Relaxed structures from a DFT study of the etch step (*O)3Si(CH3) + HF(g) → (*O)3SiF + CH4(g) (HF replacing CH3) on α-cristobalite SiO2(101) with 4.9 Si-CH3 per nm²

They can include metastable forms and reference structures, such as a clean host or a free molecule. Learned potentials proposed many of the starting structures, and made any amorphous part.

A slab (C8H32O56Si32), relaxed in r2SCAN+rVV10 with the first 40 atoms held:
128
Lattice="12.8567 0 0 -2.0524 12.6918 0 0 0 22.5" pbc="T T F"
H 7.08 2.814 6
H 3.353 5.987 6
H -0.375 9.16 6
H 8.755 12.333 6
H 1.73 0.184 6.474
H 10.859 3.357 6.474
H 7.132 6.53 6.474
H 3.405 9.703 6.474
O 5.86 1.102 7.332
O 2.133 4.275 7.332
O 11.262 7.448 7.332
O 7.535 10.621 7.332
Si 6.589 2.542 7.355
Si 2.862 5.715 7.355
Si -0.866 8.888 7.355
Si 8.264 12.061 7.355
Si 2.254 0.295 7.843
O 9.267 0.518 7.774
Si 11.383 3.467 7.843
O 5.539 3.691 7.774
Si 7.656 6.64 7.843
O 1.812 6.864 7.774
Si 3.929 9.813 7.843
O 10.941 10.037 7.774
O 0 2.816 7.898
O 9.129 5.989 7.898
O 5.402 9.162 7.898
O 1.675 12.335 7.898
Si 5.232 0.017 8.345
O 2.383 1.84 8.29
Si 1.505 3.19 8.345
O 11.512 5.013 8.29
Si 10.634 6.363 8.345
O 7.785 8.186 8.29
Si 6.907 9.536 8.345
O 4.058 11.358 8.29
O 7.806 2.577 8.414
O 4.078 5.75 8.414
O 0.351 8.923 8.414
O 9.481 12.096 8.414
Si 9.103 1.72 8.841
Si 5.376 4.893 8.841
Si 1.648 8.066 8.841
Si 10.778 11.239 8.841
O 10.408 2.673 8.865
O 6.681 5.845 8.865
O 2.953 9.019 8.865
O -0.774 12.192 8.865
O 5.275 0.633 9.842
O 1.548 3.805 9.842
O 10.677 6.978 9.842
O 6.95 10.151 9.842
O 8.892 1.122 10.321
O 5.164 4.295 10.322
O 1.437 7.467 10.322
O 10.566 10.64 10.321
Si 4.743 0.361 11.34
Si 1.016 3.534 11.341
Si 10.146 6.706 11.34
Si 6.418 9.88 11.34
O 0.263 2.108 11.365
O 9.393 5.28 11.363
O 5.665 8.454 11.365
O 1.938 11.626 11.364
O 11.006 0.59 11.821
Si 9.543 1.272 11.79
O 3.711 1.526 11.767
O 7.279 3.762 11.821
Si 5.816 4.445 11.79
O -0.016 4.698 11.767
O 3.551 6.935 11.821
Si 2.088 7.617 11.79
O 9.112 7.871 11.767
O -0.175 10.108 11.82
Si -1.638 10.79 11.79
O 5.386 11.044 11.767
O 9.698 2.823 12.224
O 5.97 5.996 12.224
O 2.243 9.168 12.224
O -1.485 12.342 12.224
Si 12.495 0.979 12.347
Si 8.768 4.152 12.346
Si 5.04 7.325 12.346
Si 1.313 10.497 12.346
O 5.956 0.393 12.413
O 2.229 3.565 12.414
O 11.358 6.738 12.414
O 7.631 9.911 12.414
O 8.573 0.523 12.84
O 4.847 3.696 12.84
O 1.119 6.869 12.84
O 10.249 10.041 12.839
Si 3.549 2.723 12.854
Si -0.179 5.895 12.854
Si 8.951 9.068 12.854
Si 5.223 12.242 12.854
C 12.413 1.548 14.1
C 8.686 4.723 14.098
C 4.957 7.894 14.1
C 1.229 11.067 14.098
H 11.581 2.244 14.22
H 7.866 5.434 14.212
H 4.126 8.593 14.217
H 0.415 11.785 14.21
H 0.466 2.056 14.421
H 9.602 5.215 14.426
H 5.866 8.4 14.423
H 2.149 11.55 14.429
C 3.38 2.087 14.574
C -0.346 5.259 14.574
C 8.783 8.433 14.574
C 5.055 11.607 14.574
H 2.574 1.36 14.672
H 11.714 4.522 14.67
H 7.975 7.709 14.674
H 4.259 10.868 14.67
H 12.24 0.7 14.767
H 8.494 3.879 14.764
H 4.779 7.047 14.766
H 1.026 10.223 14.761
H 4.31 1.599 14.876
H 0.589 4.784 14.88
H 9.712 7.944 14.876
H 5.99 11.134 14.882
H 3.191 2.906 15.271
H -0.548 6.077 15.269
H 8.595 9.254 15.269
H 4.849 12.424 15.268

A slab (C8FH33O56Si32), relaxed in r2SCAN+rVV10 with the first 40 atoms held:
130
Lattice="12.8567 0 0 -2.0524 12.6918 0 0 0 22.5" pbc="T T F"
H 7.08 2.814 6
H 3.353 5.987 6
H -0.375 9.16 6
H 8.755 12.333 6
H 1.73 0.184 6.474
H 10.859 3.357 6.474
H 7.132 6.53 6.474
H 3.405 9.703 6.474
O 5.86 1.102 7.332
O 2.133 4.275 7.332
O 11.262 7.448 7.332
O 7.535 10.621 7.332
Si 6.589 2.542 7.355
Si 2.862 5.715 7.355
Si -0.866 8.888 7.355
Si 8.264 12.061 7.355
Si 2.254 0.295 7.843
O 9.267 0.518 7.774
Si 11.383 3.467 7.843
O 5.539 3.691 7.774
Si 7.656 6.64 7.843
O 1.812 6.864 7.774
Si 3.929 9.813 7.843
O 10.941 10.037 7.774
O 0 2.816 7.898
O 9.129 5.989 7.898
O 5.402 9.162 7.898
O 1.675 12.335 7.898
Si 5.232 0.017 8.345
O 2.383 1.84 8.29
Si 1.505 3.19 8.345
O 11.512 5.013 8.29
Si 10.634 6.363 8.345
O 7.785 8.186 8.29
Si 6.907 9.536 8.345
O 4.058 11.358 8.29
O 7.806 2.577 8.414
O 4.078 5.75 8.414
O 0.351 8.923 8.414
O 9.481 12.096 8.414
Si 9.102 1.721 8.839
Si 5.376 4.893 8.842
Si 1.648 8.066 8.842
Si 10.778 11.239 8.842
O 10.408 2.671 8.866
O 6.68 5.846 8.864
O 2.953 9.019 8.864
O -0.774 12.192 8.864
O 5.273 0.637 9.839
O 1.548 3.805 9.841
O 10.677 6.983 9.839
O 6.957 10.151 9.84
O 8.889 1.122 10.325
O 5.17 4.296 10.323
O 1.438 7.472 10.324
O 10.566 10.643 10.323
Si 4.736 0.387 11.339
Si 1.007 3.554 11.34
Si 10.138 6.729 11.338
Si 6.423 9.902 11.341
O 0.24 2.134 11.375
O 9.371 5.31 11.367
O 5.639 8.495 11.387
O 1.932 11.653 11.383
O -0.016 4.733 11.746
O 5.416 11.103 11.737
O 11 0.606 11.845
Si 9.553 1.308 11.779
O 3.715 1.562 11.757
O 7.273 3.779 11.844
Si 5.812 4.466 11.794
O 3.545 6.95 11.835
Si 2.082 7.633 11.796
O 9.115 7.907 11.751
O -0.178 10.125 11.828
Si -1.641 10.807 11.792
O 9.696 2.854 12.213
O 5.971 6.024 12.205
O 2.242 9.189 12.218
O -1.485 12.363 12.209
O 5.958 0.426 12.405
Si 12.497 0.998 12.365
O 2.216 3.584 12.416
Si 8.761 4.184 12.363
O 11.349 6.759 12.413
Si 5.033 7.344 12.358
O 7.63 9.936 12.419
Si 1.31 10.514 12.357
O 4.831 3.735 12.845
O 1.106 6.896 12.846
O 10.244 10.069 12.847
Si 5.212 12.265 12.845
O 8.568 0.579 12.864
Si 3.541 2.75 12.856
Si -0.188 5.914 12.852
Si 8.951 9.089 12.855
C 12.439 1.549 14.121
C 8.704 4.742 14.117
C 4.964 7.891 14.118
C 1.236 11.073 14.113
H 0.393 11.753 14.249
H 11.579 2.201 14.289
H 7.834 5.386 14.269
H 4.119 8.568 14.26
H 8.936 1.128 14.397
H 0.479 2.096 14.414
H 9.591 5.309 14.403
H 5.867 8.415 14.432
H 2.139 11.599 14.426
C 3.377 2.098 14.568
H 11.694 4.512 14.634
C -0.365 5.251 14.558
H 7.974 7.699 14.645
C 8.774 8.435 14.565
H 4.263 10.869 14.634
C 5.055 11.614 14.557
H 2.589 1.35 14.654
H 12.326 0.692 14.789
H 8.618 3.883 14.786
H 4.819 7.034 14.778
H 1.088 10.221 14.78
H 4.317 1.634 14.877
H 0.566 4.771 14.866
H 9.703 7.951 14.874
H 5.992 11.142 14.863
F 9.148 1.475 15.251
H 3.159 2.906 15.27
H -0.576 6.055 15.267
H 8.568 9.244 15.27
H 4.845 12.418 15.265

A slab (C7FH29O56Si32), relaxed in r2SCAN+rVV10 with the first 40 atoms held:
125
Lattice="12.8567 0 0 -2.0524 12.6918 0 0 0 22.5" pbc="T T F"
H 7.08 2.814 6
H 3.353 5.987 6
H -0.375 9.16 6
H 8.755 12.333 6
H 1.73 0.184 6.474
H 10.859 3.357 6.474
H 7.132 6.53 6.474
H 3.405 9.703 6.474
O 5.86 1.102 7.332
O 2.133 4.275 7.332
O 11.262 7.448 7.332
O 7.535 10.621 7.332
Si 6.589 2.542 7.355
Si 2.862 5.715 7.355
Si -0.866 8.888 7.355
Si 8.264 12.061 7.355
Si 2.254 0.295 7.843
O 9.267 0.518 7.774
Si 11.383 3.467 7.843
O 5.539 3.691 7.774
Si 7.656 6.64 7.843
O 1.812 6.864 7.774
Si 3.929 9.813 7.843
O 10.941 10.037 7.774
O 0 2.816 7.898
O 9.129 5.989 7.898
O 5.402 9.162 7.898
O 1.675 12.335 7.898
Si 5.232 0.017 8.345
O 2.383 1.84 8.29
Si 1.505 3.19 8.345
O 11.512 5.013 8.29
Si 10.634 6.363 8.345
O 7.785 8.186 8.29
Si 6.907 9.536 8.345
O 4.058 11.358 8.29
O 7.806 2.577 8.414
O 4.078 5.75 8.414
O 0.351 8.923 8.414
O 9.481 12.096 8.414
Si 9.103 1.72 8.841
Si 5.376 4.894 8.844
Si 1.647 8.064 8.841
Si 10.779 11.239 8.844
O 10.408 2.672 8.866
O 6.682 5.845 8.864
O 2.952 9.018 8.864
O -0.774 12.193 8.864
O 5.268 0.642 9.837
O 1.546 3.804 9.842
O 10.674 6.975 9.843
O 6.954 10.16 9.837
O 8.886 1.124 10.326
O 5.167 4.309 10.331
O 1.432 7.45 10.313
O 10.583 10.646 10.329
Si 4.722 0.372 11.328
Si 1.01 3.543 11.341
Si 10.146 6.71 11.344
O 5.674 8.437 11.331
Si 6.421 9.863 11.329
O 0.254 2.118 11.374
O 9.398 5.279 11.377
O 1.933 11.634 11.363
O 11.002 0.595 11.826
Si 9.541 1.272 11.794
O 3.698 1.536 11.762
O 7.272 3.779 11.838
Si 5.807 4.457 11.806
O -0.02 4.712 11.76
O 3.551 6.931 11.813
Si 2.088 7.612 11.779
O 9.112 7.875 11.766
Si -1.636 10.803 11.806
O 5.37 11.023 11.751
O -0.173 10.127 11.867
O 9.676 2.818 12.244
O 2.252 9.168 12.181
O -1.489 12.356 12.237
O 5.955 6.003 12.264
Si 5.032 7.341 12.346
O 5.955 0.408 12.385
Si 12.489 0.99 12.359
O 2.222 3.578 12.414
Si 8.762 4.16 12.364
O 11.359 6.75 12.416
O 7.624 9.91 12.407
Si 1.334 10.496 12.356
O 8.57 0.496 12.835
O 4.839 3.693 12.845
O 1.12 6.877 12.838
O 10.237 10.053 12.841
Si 5.214 12.253 12.771
Si 3.536 2.729 12.858
Si -0.179 5.904 12.854
Si 8.946 9.071 12.855
C 12.391 1.561 14.11
C 8.696 4.734 14.115
C 4.939 8.004 14.063
H 4.245 8.847 14.088
C 1.363 11.021 14.119
H 11.547 2.245 14.225
H 7.855 5.42 14.243
F 4.994 11.687 14.232
H 0.676 11.85 14.296
H 0.433 2.085 14.438
H 9.602 5.258 14.42
H 5.901 8.365 14.427
H 2.364 11.328 14.43
C 3.356 2.078 14.569
C -0.342 5.261 14.571
C 8.777 8.434 14.573
H 2.51 1.399 14.667
H 11.71 4.534 14.671
H 7.987 7.69 14.665
H 12.227 0.71 14.775
H 8.545 3.889 14.791
H 4.573 7.243 14.756
H 1.056 10.188 14.756
H 4.258 1.534 14.855
H 0.59 4.773 14.866
H 9.715 7.966 14.882
H 3.221 2.896 15.279
H -0.528 6.077 15.273
H 8.563 9.249 15.267

A slab (C7FH29O56Si32), relaxed in r2SCAN+rVV10 with the first 40 atoms held:
125
Lattice="12.8567 0 0 -2.0524 12.6918 0 0 0 22.5" pbc="T T F"
H 7.08 2.814 6
H 3.353 5.987 6
H -0.375 9.16 6
H 8.755 12.333 6
H 1.73 0.184 6.474
H 10.859 3.357 6.474
H 7.132 6.53 6.474
H 3.405 9.703 6.474
O 5.86 1.102 7.332
O 2.133 4.275 7.332
O 11.262 7.448 7.332
O 7.535 10.621 7.332
Si 6.589 2.542 7.355
Si 2.862 5.715 7.355
Si -0.866 8.888 7.355
Si 8.264 12.061 7.355
Si 2.254 0.295 7.843
O 9.267 0.518 7.774
Si 11.383 3.467 7.843
O 5.539 3.691 7.774
Si 7.656 6.64 7.843
O 1.812 6.864 7.774
Si 3.929 9.813 7.843
O 10.941 10.037 7.774
O 0 2.816 7.898
O 9.129 5.989 7.898
O 5.402 9.162 7.898
O 1.675 12.335 7.898
Si 5.232 0.017 8.345
O 2.383 1.84 8.29
Si 1.505 3.19 8.345
O 11.512 5.013 8.29
Si 10.634 6.363 8.345
O 7.785 8.186 8.29
Si 6.907 9.536 8.345
O 4.058 11.358 8.29
O 7.806 2.577 8.414
O 4.078 5.75 8.414
O 0.351 8.923 8.414
O 9.481 12.096 8.414
Si 9.103 1.72 8.842
Si 5.375 4.894 8.843
Si 1.648 8.064 8.841
Si 10.78 11.239 8.843
O 10.408 2.672 8.867
O 6.682 5.845 8.864
O 2.952 9.019 8.864
O -0.774 12.194 8.864
O 5.266 0.642 9.837
O 1.545 3.804 9.842
O 10.673 6.975 9.843
O 6.956 10.159 9.838
O 8.887 1.123 10.326
O 5.165 4.306 10.328
O 1.435 7.452 10.314
O 10.584 10.643 10.327
Si 4.722 0.369 11.33
Si 1.013 3.54 11.342
Si 10.147 6.705 11.345
O 5.672 8.434 11.326
Si 6.423 9.859 11.329
O 0.258 2.114 11.371
O 9.404 5.272 11.376
O 1.933 11.631 11.359
O 11.005 0.592 11.822
Si 9.543 1.267 11.794
O 3.699 1.53 11.772
O 7.275 3.773 11.825
Si 5.811 4.453 11.801
O -0.019 4.706 11.766
O 3.553 6.929 11.816
Si 2.091 7.611 11.78
O 9.11 7.867 11.77
Si -1.635 10.798 11.804
O 5.371 11.017 11.751
O -0.171 10.122 11.863
O 9.676 2.811 12.249
O 2.253 9.167 12.185
O -1.487 12.35 12.236
O 5.961 6 12.254
Si 5.037 7.337 12.344
O 5.958 0.404 12.384
Si 12.492 0.986 12.356
O 2.226 3.575 12.414
Si 8.762 4.154 12.36
O 11.362 6.747 12.415
O 7.623 9.901 12.41
Si 1.333 10.494 12.354
O 8.574 0.487 12.834
O 4.844 3.691 12.843
O 1.122 6.875 12.838
O 10.238 10.047 12.837
Si 5.215 12.248 12.771
Si 3.54 2.729 12.862
Si -0.177 5.902 12.856
Si 8.947 9.065 12.857
C 12.394 1.56 14.105
C 8.677 4.728 14.11
C 4.956 7.991 14.063
H 4.256 8.829 14.105
C 1.351 11.035 14.113
H 11.571 2.269 14.211
H 7.876 5.463 14.212
F 4.993 11.683 14.233
H 0.678 11.88 14.265
H 0.449 2.056 14.44
H 9.602 5.194 14.449
H 5.92 8.357 14.417
H 2.352 11.33 14.435
C 3.366 2.096 14.58
C -0.342 5.268 14.576
C 8.79 8.436 14.579
H 2.533 1.402 14.686
H 11.717 4.533 14.676
H 7.984 7.713 14.692
H 12.197 0.717 14.771
H 8.45 3.891 14.773
H 4.606 7.222 14.755
H 1.018 10.218 14.756
H 4.278 1.573 14.878
H 0.592 4.791 14.882
H 9.722 7.948 14.872
H 3.211 2.922 15.277
H -0.541 6.087 15.27
H 8.611 9.261 15.271
